Relaxed structures: P6/mmm AlB2(0001) on Pnnm Pd2B(010)

10 cells of AlB2(0001) on 5 of Pd2B(010), with [14-50] along [10-2]; the film is strained by −0.4% and −4.2% in the plane and +0.5% along its normal. The learned potential PET-MAD placed the film on the substrate, for up to three pairs of terminations. DFT then relaxed up to 6 Å on each side of the interface, with the rest of the substrate held and the rest of the film rigid, and the same atoms of each slab alone.

The interface (40 Al, 105 B and 50 Pd atoms), relaxed in r2SCAN+rVV10:
195
Lattice="-6.2736 4.7016 0 -3.1368 -9.4032 0 0 0 38.4" pbc="T T F"
Pd -7.844 -5.846 6.582
Pd -4.707 -5.846 6.582
Pd -7.844 -1.144 6.582
Pd -4.707 -1.144 6.582
Pd -1.571 -1.144 6.582
B -3.138 -9.386 7.203
B -6.275 -4.685 7.203
B -3.138 -4.685 7.203
B -6.275 0.017 7.203
B -3.138 0.017 7.203
Pd -4.707 -8.211 7.963
Pd -7.843 -3.51 7.963
Pd -4.707 -3.51 7.963
Pd -1.57 -3.51 7.963
Pd -4.707 1.192 7.963
Pd -6.274 -5.874 9.023
Pd -3.138 -5.874 9.023
Pd -6.274 -1.173 9.023
Pd -3.138 -1.173 9.023
Pd -6.274 3.529 9.023
B -4.708 -7.06 9.765
B -7.845 -2.358 9.765
B -4.708 -2.358 9.765
B -1.571 -2.358 9.765
B -4.708 2.343 9.765
Pd -3.139 -8.209 10.572
Pd -6.276 -3.507 10.572
Pd -3.139 -3.507 10.572
Pd -6.276 1.194 10.572
Pd -3.139 1.194 10.572
Pd -7.842 -5.863 11.536
Pd -4.705 -5.863 11.536
Pd -7.842 -1.161 11.536
Pd -4.705 -1.161 11.536
Pd -1.568 -1.161 11.536
B -6.274 -4.702 12.335
B -3.137 -4.702 12.335
B -6.274 0 12.335
B -3.137 0 12.335
B 0 0 12.335
Pd -4.689 -8.23 13.088
Pd -1.57 -3.556 13.141
Pd -7.834 -3.541 13.134
Pd -4.703 -3.538 13.142
Pd -4.712 1.174 13.081
Pd -6.246 -5.871 14.113
Pd -6.254 -1.153 14.101
Pd -3.136 -1.233 14.07
Pd -6.27 3.506 14.079
Pd -3.137 -5.825 14.171
B -4.667 -7.104 14.823
B -1.568 -2.37 14.838
B -7.795 -2.337 14.835
B -4.713 2.323 14.814
B -4.723 -2.323 14.883
Pd -3.146 1.143 15.554
Pd -3.017 -8.15 15.794
Pd -6.224 -3.481 15.796
Pd -3.17 -3.301 15.947
Pd -6.301 1.304 15.882
Pd -7.796 -5.888 16.594
Pd -7.723 -1.087 16.584
Pd -4.777 -0.993 16.641
Pd -1.487 -1.035 16.562
Pd -4.775 -6.217 16.773
B -3.263 -4.944 17.206
B -6.21 -4.894 17.35
B -3.059 0.149 17.341
B -9.234 -4.741 17.506
B -6.273 0.092 17.708
Al -3.216 -1.879 18.34
Al -6.365 2.464 18.342
Al -2.854 -6.695 18.497
Pd -4.742 -3.98 18.526
Pd -1.411 0.822 18.535
Pd -1.915 -4.025 18.591
Pd -7.557 -3.917 18.639
Pd -4.449 0.804 18.697
Al -5.946 -5.303 20.457
Al -9.111 -4.387 20.508
Al -6.618 -2.557 20.535
Al -3.626 -3.474 20.652
Al -7.182 0.29 20.699
Al -2.418 1.16 20.663
Al -5.024 2.218 20.678
B -8.317 -2.876 22.142
B -6.091 -0.994 22.146
B -3.708 -7.865 22.186
B -4.856 -6.625 22.153
B -7.668 -5.673 22.231
B -4.322 -5.054 22.153
B -2.646 -4.758 22.216
B -7.137 -4.111 22.213
B -5.481 -3.806 22.222
B -4.94 -2.232 22.162
B -3.273 -1.927 22.182
B -7.785 -1.305 22.185
B -2.764 -0.355 22.227
B -1.109 -0.05 22.223
B -5.576 0.588 22.228
B -6.728 1.847 22.232
B -6.213 3.429 22.156
B -2.112 -3.16 22.257
B -3.916 0.893 22.265
B -3.393 2.478 22.27
Al -3.175 -6.322 23.721
Al -1.616 -1.597 23.743
Al -4.416 -0.694 23.726
Al -5.979 -5.366 23.78
Al -8.827 -4.417 23.767
Al -3.796 -3.491 23.778
Al -6.636 -2.548 23.763
Al -7.253 0.257 23.79
Al -2.22 1.195 23.793
Al -5.069 2.147 23.807
B -3.688 -7.883 25.423
B -4.842 -6.64 25.422
B -7.665 -5.7 25.422
B -4.315 -5.062 25.423
B -2.646 -4.759 25.422
B -7.138 -4.121 25.423
B -5.469 -3.819 25.422
B -2.119 -3.181 25.423
B -8.293 -2.879 25.422
B -4.942 -2.241 25.423
B -3.274 -1.938 25.422
B -7.766 -1.3 25.423
B -6.097 -0.998 25.422
B -2.747 -0.36 25.423
B -1.078 -0.058 25.422
B -5.57 0.58 25.423
B -3.901 0.883 25.422
B -6.724 1.823 25.422
B -3.374 2.461 25.423
B -6.197 3.401 25.423
Al -3.165 -6.322 27.063
Al -5.988 -5.381 27.063
Al -8.811 -4.441 27.063
Al -3.792 -3.501 27.063
Al -6.615 -2.56 27.063
Al -1.597 -1.62 27.063
Al -4.42 -0.68 27.063
Al -7.243 0.261 27.063
Al -2.224 1.201 27.063
Al -5.047 2.141 27.063
B -3.681 -7.884 28.665
B -4.834 -6.642 28.664
B -7.657 -5.702 28.664
B -4.308 -5.064 28.665
B -2.638 -4.761 28.664
B -7.131 -4.123 28.665
B -5.461 -3.821 28.664
B -2.112 -3.183 28.665
B -8.284 -2.881 28.664
B -4.935 -2.243 28.665
B -3.265 -1.94 28.664
B -7.758 -1.302 28.665
B -6.088 -1 28.664
B -2.74 -0.362 28.665
B -1.069 -0.06 28.664
B -5.563 0.579 28.665
B -3.893 0.881 28.664
B -6.716 1.821 28.664
B -3.367 2.459 28.665
B -6.19 3.4 28.665
Al -3.153 -6.323 30.4
Al -5.977 -5.383 30.4
Al -8.8 -4.442 30.4
Al -3.781 -3.502 30.4
Al -6.604 -2.562 30.4
Al -1.585 -1.621 30.4
Al -4.408 -0.681 30.4
Al -7.231 0.259 30.4
Al -2.212 1.2 30.4
Al -5.036 2.14 30.4
B -3.671 -7.886 31.916
B -4.823 -6.64 31.916
B -7.646 -5.7 31.916
B -4.298 -5.065 31.916
B -2.628 -4.76 31.916
B -7.121 -4.125 31.916
B -5.451 -3.819 31.916
B -2.102 -3.185 31.916
B -8.274 -2.879 31.916
B -4.925 -2.244 31.916
B -3.255 -1.939 31.916
B -7.748 -1.304 31.916
B -6.078 -0.998 31.916
B -2.73 -0.364 31.916
B -1.059 -0.058 31.916
B -5.553 0.577 31.916
B -3.882 0.882 31.916
B -6.706 1.823 31.916
B -3.357 2.457 31.916
B -6.18 3.398 31.916

The strained slab of P6/mmm AlB2(0001) alone (40 Al and 80 B atoms), relaxed in r2SCAN+rVV10:
120
Lattice="-6.2736 4.7016 0 -3.1368 -9.4032 0 0 0 25.6" pbc="T T F"
Al -3.128 -6.373 7.064
Al -5.951 -5.433 7.064
Al -8.774 -4.493 7.064
Al -3.755 -3.552 7.064
Al -6.578 -2.612 7.064
Al -1.559 -1.672 7.064
Al -4.382 -0.731 7.064
Al -7.205 0.209 7.064
Al -2.187 1.149 7.064
Al -5.01 2.09 7.064
B -3.648 -7.939 8.831
B -4.8 -6.693 8.831
B -7.623 -5.754 8.831
B -4.275 -5.119 8.832
B -2.604 -4.813 8.831
B -7.098 -4.179 8.832
B -5.427 -3.872 8.831
B -2.079 -3.238 8.831
B -8.25 -2.933 8.831
B -4.902 -2.297 8.831
B -3.231 -1.992 8.831
B -7.726 -1.358 8.832
B -6.055 -1.052 8.831
B -2.707 -0.417 8.831
B -1.036 -0.111 8.831
B -5.53 0.523 8.831
B -3.859 0.829 8.831
B -6.681 1.769 8.831
B -3.334 2.404 8.831
B -6.158 3.344 8.831
Al -3.126 -6.377 10.428
Al -5.949 -5.436 10.428
Al -8.772 -4.496 10.428
Al -3.753 -3.556 10.428
Al -6.577 -2.615 10.428
Al -1.558 -1.675 10.428
Al -4.381 -0.735 10.428
Al -7.204 0.206 10.428
Al -2.185 1.146 10.428
Al -5.008 2.086 10.428
B -3.647 -7.939 12.07
B -4.801 -6.696 12.068
B -7.625 -5.755 12.068
B -4.274 -5.117 12.07
B -2.606 -4.815 12.068
B -7.098 -4.177 12.07
B -5.429 -3.875 12.068
B -2.079 -3.237 12.07
B -8.252 -2.934 12.068
B -4.902 -2.296 12.07
B -3.233 -1.994 12.068
B -7.725 -1.356 12.07
B -6.056 -1.054 12.068
B -2.706 -0.416 12.07
B -1.037 -0.113 12.068
B -5.529 0.524 12.07
B -3.86 0.827 12.068
B -6.684 1.767 12.068
B -3.334 2.405 12.07
B -6.157 3.345 12.07
Al -3.124 -6.377 13.709
Al -5.947 -5.437 13.709
Al -8.771 -4.497 13.709
Al -3.752 -3.556 13.709
Al -6.575 -2.616 13.709
Al -1.556 -1.676 13.709
Al -4.379 -0.735 13.709
Al -7.202 0.205 13.709
Al -2.183 1.145 13.709
Al -5.006 2.086 13.709
B -3.64 -7.94 15.311
B -4.793 -6.698 15.31
B -7.616 -5.758 15.31
B -4.267 -5.119 15.311
B -2.597 -4.817 15.31
B -7.091 -4.179 15.311
B -5.42 -3.877 15.31
B -2.072 -3.239 15.311
B -8.243 -2.937 15.31
B -4.895 -2.298 15.311
B -3.225 -1.996 15.31
B -7.718 -1.358 15.311
B -6.048 -1.056 15.31
B -2.699 -0.418 15.311
B -1.029 -0.116 15.31
B -5.522 0.523 15.311
B -3.852 0.825 15.31
B -6.675 1.765 15.31
B -3.326 2.403 15.311
B -6.149 3.344 15.311
Al -3.113 -6.379 17.046
Al -5.936 -5.439 17.046
Al -8.759 -4.498 17.046
Al -3.74 -3.558 17.046
Al -6.563 -2.618 17.046
Al -1.544 -1.677 17.046
Al -4.368 -0.737 17.046
Al -7.191 0.203 17.046
Al -2.172 1.144 17.046
Al -4.995 2.084 17.046
B -3.63 -7.942 18.562
B -4.783 -6.696 18.563
B -7.606 -5.756 18.563
B -4.257 -5.121 18.562
B -2.587 -4.815 18.563
B -7.08 -4.181 18.562
B -5.41 -3.875 18.563
B -2.062 -3.24 18.562
B -8.233 -2.935 18.563
B -4.885 -2.3 18.562
B -3.214 -1.994 18.563
B -7.708 -1.36 18.562
B -6.037 -1.054 18.563
B -2.689 -0.42 18.562
B -1.019 -0.114 18.563
B -5.512 0.521 18.562
B -3.842 0.827 18.563
B -6.665 1.767 18.563
B -3.316 2.401 18.562
B -6.139 3.342 18.562
